Relaxed structures: Pm-3m ScAl3(100) on C2/c LaNbO4(010)

7 cells of ScAl3(100) on 4 of LaNbO4(010), with [011] along [101]; the film is strained by +3.9% and −4.9% in the plane and +0.6% along its normal. The learned potential PET-MAD placed the film on the substrate, for up to three pairs of terminations. DFT then relaxed up to 6 Å on each side of the interface, with the rest of the substrate held and the rest of the film rigid, and the same atoms of each slab alone.

The strained slab of Pm-3m ScAl3(100) alone (63 Al and 21 Sc atoms), relaxed in r2SCAN+rVV10:
84
Lattice="0.4083 5.5417 0 -20.7705 0 0 0 0 24" pbc="T T F"
Sc -9.415 0.39 6.79
Sc -15.291 1.182 6.79
Sc -0.397 1.973 6.79
Sc -6.273 2.765 6.79
Sc -12.149 3.557 6.79
Sc -18.025 4.348 6.79
Sc -3.131 5.14 6.79
Al -12.353 0.786 6.925
Al -18.229 1.578 6.925
Al -3.334 2.369 6.925
Al -9.211 3.161 6.925
Al -15.087 3.953 6.925
Al -0.193 4.744 6.925
Al -6.069 5.536 6.925
Al -19.8 0.39 8.861
Al -1.968 0.786 8.855
Al -4.906 1.182 8.86
Al -7.844 1.577 8.855
Al -10.782 1.973 8.861
Al -13.72 2.369 8.855
Al -16.658 2.765 8.861
Al -19.596 3.161 8.855
Al -1.763 3.557 8.861
Al -4.702 3.953 8.855
Al -7.64 4.348 8.861
Al -10.578 4.744 8.855
Al -13.516 5.14 8.861
Al -16.454 5.536 8.855
Sc -9.414 0.39 10.933
Al -12.353 0.785 10.946
Sc -15.29 1.181 10.933
Al -18.229 1.577 10.946
Sc -0.396 1.973 10.933
Al -3.335 2.369 10.946
Sc -6.272 2.765 10.933
Al -9.211 3.16 10.946
Sc -12.148 3.556 10.933
Al -15.087 3.952 10.946
Sc -18.024 4.348 10.933
Al -0.192 4.744 10.946
Sc -3.13 5.139 10.933
Al -6.068 5.535 10.946
Al -19.799 0.387 12.999
Al -1.967 0.787 12.995
Al -4.905 1.179 12.999
Al -7.843 1.579 12.995
Al -10.781 1.971 12.999
Al -13.72 2.37 12.995
Al -16.657 2.763 12.999
Al -19.596 3.162 12.995
Al -1.763 3.554 12.999
Al -4.701 3.954 12.995
Al -7.639 4.346 12.999
Al -10.577 4.745 12.995
Al -13.515 5.138 12.999
Al -16.453 5.537 12.995
Sc -9.415 0.389 15.031
Sc -15.291 1.18 15.031
Sc -0.397 1.972 15.031
Sc -6.273 2.764 15.031
Sc -12.149 3.555 15.031
Sc -18.025 4.347 15.031
Sc -3.131 5.139 15.031
Al -12.353 0.785 15.092
Al -18.229 1.576 15.092
Al -3.334 2.368 15.092
Al -9.21 3.159 15.092
Al -15.087 3.951 15.092
Al -0.192 4.743 15.092
Al -6.068 5.535 15.092
Al -19.802 0.39 17.147
Al -4.907 1.181 17.147
Al -10.783 1.973 17.147
Al -16.659 2.765 17.147
Al -1.765 3.556 17.147
Al -7.641 4.348 17.147
Al -13.517 5.14 17.147
Al -1.968 0.787 17.162
Al -7.845 1.579 17.162
Al -13.721 2.371 17.162
Al -19.597 3.162 17.162
Al -4.702 3.954 17.162
Al -10.579 4.746 17.162
Al -16.455 5.537 17.162

The interface (63 Al, 32 La, 32 Nb, 128 O and 21 Sc atoms), relaxed in r2SCAN+rVV10:
276
Lattice="0.4083 5.5417 0 -20.7705 0 0 0 0 48" pbc="T T F"
O -17.838 1.091 7.01
O -12.645 1.091 7.01
O -7.452 1.091 7.01
O -2.26 1.091 7.01
O -15.505 4.471 7.011
O -10.313 4.471 7.011
O -5.12 4.471 7.011
O 0.072 4.471 7.011
La -19.27 2.777 7.892
La -14.078 2.777 7.892
La -8.885 2.777 7.892
La -3.693 2.777 7.892
Nb -16.878 0.007 8.12
Nb -11.686 0.007 8.12
Nb -6.493 0.007 8.12
Nb -1.3 0.007 8.12
O -15.63 1.27 8.915
O -10.437 1.27 8.915
O -5.245 1.27 8.915
O -0.052 1.27 8.915
O -17.71 4.278 8.914
O -12.518 4.278 8.914
O -7.325 4.278 8.914
O -2.132 4.278 8.914
O -18.307 1.338 9.725
O -13.114 1.338 9.725
O -7.922 1.338 9.725
O -2.729 1.338 9.725
O -20.227 4.208 9.725
O -15.034 4.208 9.725
O -9.841 4.208 9.725
O -4.649 4.208 9.725
Nb -19.472 0.003 10.483
Nb -14.28 0.003 10.483
Nb -9.087 0.003 10.483
Nb -3.895 0.003 10.483
La -16.671 2.775 10.811
La -11.478 2.775 10.811
La -6.285 2.775 10.811
La -1.093 2.775 10.811
O -20.657 0.822 11.652
O -15.465 0.822 11.652
O -10.272 0.822 11.652
O -5.08 0.822 11.652
O -17.884 4.721 11.654
O -12.691 4.721 11.654
O -7.498 4.721 11.654
O -2.306 4.721 11.654
O -18.091 1.942 12.693
O -12.899 1.942 12.693
O -7.706 1.942 12.693
O -2.514 1.942 12.693
O -20.445 3.599 12.693
O -15.252 3.599 12.693
O -10.06 3.599 12.693
O -4.867 3.599 12.693
La -16.876 0 13.559
La -11.683 0 13.559
La -6.491 0 13.559
La -1.298 0 13.559
Nb -19.268 2.771 13.859
Nb -14.076 2.771 13.859
Nb -8.883 2.771 13.859
Nb -3.69 2.771 13.859
O -20.403 1.461 14.676
O -15.21 1.461 14.676
O -10.018 1.461 14.676
O -4.825 1.461 14.676
O -18.134 4.08 14.676
O -12.941 4.08 14.676
O -7.748 4.08 14.676
O -2.556 4.08 14.676
O -17.806 1.461 15.417
O -12.614 1.461 15.417
O -7.421 1.461 15.417
O -2.229 1.461 15.417
O -15.537 4.08 15.417
O -10.345 4.08 15.417
O -5.152 4.08 15.417
O 0.041 4.08 15.417
Nb -16.672 2.771 16.234
Nb -11.479 2.771 16.234
Nb -6.287 2.771 16.234
Nb -1.094 2.771 16.234
La -19.472 0 16.535
La -14.28 0 16.535
La -9.087 0 16.535
La -3.894 0 16.535
O -15.495 1.942 17.401
O -10.302 1.942 17.401
O -5.11 1.942 17.401
O 0.083 1.942 17.401
O -17.849 3.599 17.401
O -12.656 3.599 17.401
O -7.463 3.599 17.401
O -2.271 3.599 17.401
O -18.053 0.829 18.426
O -12.86 0.829 18.426
O -7.668 0.829 18.426
O -2.475 0.829 18.426
O -15.291 4.713 18.426
O -10.098 4.713 18.426
O -4.906 4.713 18.426
O 0.287 4.713 18.426
La -19.268 2.771 19.292
La -14.076 2.771 19.292
La -8.883 2.771 19.292
La -3.69 2.771 19.292
Nb -16.876 0 19.593
Nb -11.683 0 19.593
Nb -6.491 0 19.593
Nb -1.298 0 19.593
O -15.741 1.31 20.41
O -10.549 1.31 20.41
O -5.356 1.31 20.41
O -0.164 1.31 20.41
O -17.602 4.232 20.41
O -12.41 4.232 20.41
O -7.217 4.232 20.41
O -2.025 4.232 20.41
O -18.338 1.31 21.151
O -13.145 1.31 21.151
O -7.953 1.31 21.151
O -2.76 1.31 21.151
O -20.199 4.232 21.151
O -15.006 4.232 21.151
O -9.813 4.232 21.151
O -4.621 4.232 21.151
Nb -19.472 0 21.968
Nb -14.28 0 21.968
Nb -9.087 0 21.968
Nb -3.894 0 21.968
La -16.672 2.771 22.268
La -11.479 2.771 22.268
La -6.287 2.771 22.268
La -1.094 2.771 22.268
O -20.649 0.829 23.134
O -15.457 0.829 23.134
O -10.264 0.829 23.134
O -5.071 0.829 23.134
O -17.887 4.713 23.134
O -12.695 4.713 23.134
O -7.502 4.713 23.134
O -2.309 4.713 23.134
O -2.559 1.94 24.107
O -20.41 3.584 24.141
O -10.009 3.603 24.148
O -4.866 3.611 24.127
O -12.9 1.929 24.163
O -18.093 1.965 24.179
O -7.697 1.965 24.218
O -15.285 3.546 24.26
La -1.28 0 24.958
La -11.298 5.501 25.015
La -6.092 5.541 25.02
La -16.909 0.018 25.056
Nb -3.717 2.753 25.315
Nb -14.125 2.629 25.367
Nb -19.223 2.832 25.385
Nb -8.869 2.817 25.38
O -15.094 1.162 26.056
O -10.077 1.514 26.146
O -4.964 1.521 26.138
O -2.424 3.999 26.124
O -18.11 4.176 26.131
O -20.573 1.585 26.179
O -12.87 3.885 26.203
O -7.642 4.075 26.213
O -2.437 1.497 26.743
O -10.251 4.095 26.809
O -4.958 4.076 26.792
O 0.165 4.093 26.766
O -12.605 1.277 26.915
O -17.99 1.54 26.866
O -7.504 1.551 26.983
O -15.508 3.727 27.051
Nb -1.117 2.783 27.426
Nb -11.484 2.719 27.516
Nb -6.203 2.817 27.645
La -19.585 0.101 27.94
La -3.434 5.528 27.905
La -9.096 0.06 27.983
Nb -16.821 2.739 27.999
La -13.894 5.323 28.003
O -16.11 1.098 28.797
O -10.281 2.124 28.848
O -18.418 3.525 28.809
O -1.674 3.989 28.791
O -0.62 1.595 28.853
O -4.968 1.998 28.881
O -12.631 3.367 28.869
O -6.887 4.12 28.894
Al -16.262 0.697 30.611
Al -1.297 1.308 30.587
Al -4.328 1.77 30.639
Al -10.046 2.419 30.647
Al -18.6 3.676 30.641
Al -1.411 4.223 30.592
Al -12.995 3.024 30.655
Al -15.824 3.495 30.681
Al -6.937 4.708 30.669
Al -13.038 0.34 30.848
Al -18.947 0.858 30.932
Al -7.398 1.83 30.879
Al -9.894 5.219 30.927
Al -4.063 4.601 30.953
Al -20.462 2.48 32.599
Al -14.555 1.815 32.705
Al -5.62 3.265 32.729
Sc -20.319 5.245 32.709
Sc -17.461 2.184 32.832
Sc -2.655 2.894 32.764
Al -11.454 4.161 32.816
Sc -14.334 4.593 32.79
Al -17.278 4.945 32.798
Al -2.886 0.134 32.856
Sc -5.836 0.518 32.87
Al -8.746 0.859 32.947
Sc -11.617 1.404 32.916
Sc -8.513 3.626 32.852
Al -16.139 0.578 34.847
Al -19.121 0.954 34.833
Al -1.246 1.34 34.833
Al -18.904 3.724 34.823
Al -1.085 4.112 34.832
Al -13.222 0.171 34.888
Al -4.2 1.719 34.863
Al -7.137 2.117 34.899
Al -10.064 2.514 34.912
Al -13.034 2.944 34.869
Al -15.922 3.344 34.861
Al -4.011 4.486 34.877
Al -6.958 4.878 34.894
Al -9.892 5.277 34.917
Al -2.838 0.15 36.933
Sc -5.777 0.547 36.926
Al -8.714 0.942 36.933
Sc -11.653 1.339 36.926
Al -14.59 1.734 36.933
Sc -17.529 2.131 36.926
Al -20.466 2.525 36.933
Sc -2.635 2.922 36.926
Al -5.572 3.317 36.933
Sc -8.511 3.714 36.926
Al -11.448 4.109 36.933
Sc -14.387 4.506 36.926
Al -17.324 4.9 36.933
Sc -20.263 5.297 36.926
Al -13.229 0.157 39.002
Al -16.165 0.55 39.008
Al -19.105 0.949 39.002
Al -1.27 1.341 39.008
Al -4.21 1.74 39.002
Al -7.146 2.133 39.008
Al -10.086 2.532 39.002
Al -13.023 2.925 39.008
Al -15.963 3.324 39.002
Al -18.899 3.716 39.008
Al -1.068 4.115 39.002
Al -4.004 4.508 39.008
Al -6.944 4.907 39.002
Al -9.88 5.3 39.008
Al -2.842 0.158 41.041
Sc -5.782 0.551 41.031
Al -8.719 0.949 41.041
Sc -11.658 1.343 41.031
Al -14.595 1.741 41.041
Sc -17.534 2.135 41.031
Al -20.471 2.533 41.041
Sc -2.639 2.926 41.031
Al -5.576 3.324 41.041
Sc -8.515 3.718 41.031
Al -11.453 4.116 41.041
Sc -14.392 4.51 41.031
Al -17.329 4.907 41.041
Sc -20.268 5.301 41.031

The strained slab of Pm-3m ScAl3(100) alone (63 Al and 21 Sc atoms), relaxed in r2SCAN+rVV10:
84
Lattice="0.4083 5.5417 0 -20.7705 0 0 0 0 24" pbc="T T F"
Al -13.245 0.117 6.829
Al -19.121 0.908 6.829
Al -4.226 1.7 6.829
Al -10.103 2.492 6.829
Al -15.979 3.284 6.829
Al -1.085 4.076 6.829
Al -6.96 4.867 6.829
Al -16.183 0.513 6.85
Al -1.288 1.304 6.851
Al -7.165 2.096 6.851
Al -13.041 2.888 6.85
Al -18.918 3.679 6.851
Al -4.023 4.471 6.851
Al -9.899 5.263 6.851
Al -2.859 0.117 8.906
Al -8.735 0.908 8.906
Al -14.611 1.7 8.906
Al -20.488 2.491 8.907
Al -5.593 3.283 8.906
Al -11.469 4.075 8.906
Al -17.345 4.867 8.906
Sc -5.797 0.512 8.953
Sc -11.673 1.304 8.952
Sc -17.549 2.096 8.953
Sc -2.655 2.887 8.953
Sc -8.531 3.679 8.953
Sc -14.407 4.471 8.953
Sc -20.283 5.262 8.953
Al -13.244 0.116 10.993
Al -16.182 0.512 10.989
Al -19.12 0.908 10.993
Al -1.288 1.303 10.989
Al -4.225 1.7 10.993
Al -7.164 2.095 10.989
Al -10.101 2.491 10.993
Al -13.04 2.887 10.989
Al -15.978 3.283 10.993
Al -18.916 3.679 10.989
Al -1.083 4.074 10.993
Al -4.021 4.47 10.989
Al -6.959 4.866 10.993
Al -9.898 5.262 10.989
Sc -5.796 0.512 13.047
Sc -11.672 1.304 13.047
Sc -17.548 2.095 13.047
Sc -2.654 2.887 13.047
Sc -8.53 3.679 13.047
Sc -14.406 4.47 13.047
Sc -20.282 5.262 13.047
Al -2.857 0.115 13.054
Al -8.733 0.907 13.054
Al -14.61 1.698 13.054
Al -20.486 2.49 13.054
Al -5.591 3.282 13.054
Al -11.467 4.073 13.054
Al -17.343 4.865 13.054
Al -13.248 0.122 15.123
Al -16.184 0.514 15.129
Al -19.124 0.913 15.123
Al -1.29 1.306 15.129
Al -4.23 1.705 15.123
Al -7.166 2.098 15.129
Al -10.106 2.497 15.123
Al -13.042 2.889 15.129
Al -15.982 3.288 15.123
Al -18.918 3.681 15.129
Al -1.087 4.08 15.123
Al -4.024 4.473 15.129
Al -6.964 4.872 15.123
Al -9.9 5.264 15.129
Al -2.862 0.122 17.163
Sc -5.801 0.516 17.153
Al -8.738 0.914 17.163
Sc -11.677 1.308 17.153
Al -14.614 1.705 17.163
Sc -17.553 2.099 17.153
Al -20.49 2.497 17.163
Sc -2.659 2.891 17.153
Al -5.596 3.289 17.163
Sc -8.535 3.683 17.153
Al -11.472 4.08 17.163
Sc -14.411 4.474 17.153
Al -17.348 4.872 17.163
Sc -20.287 5.266 17.153
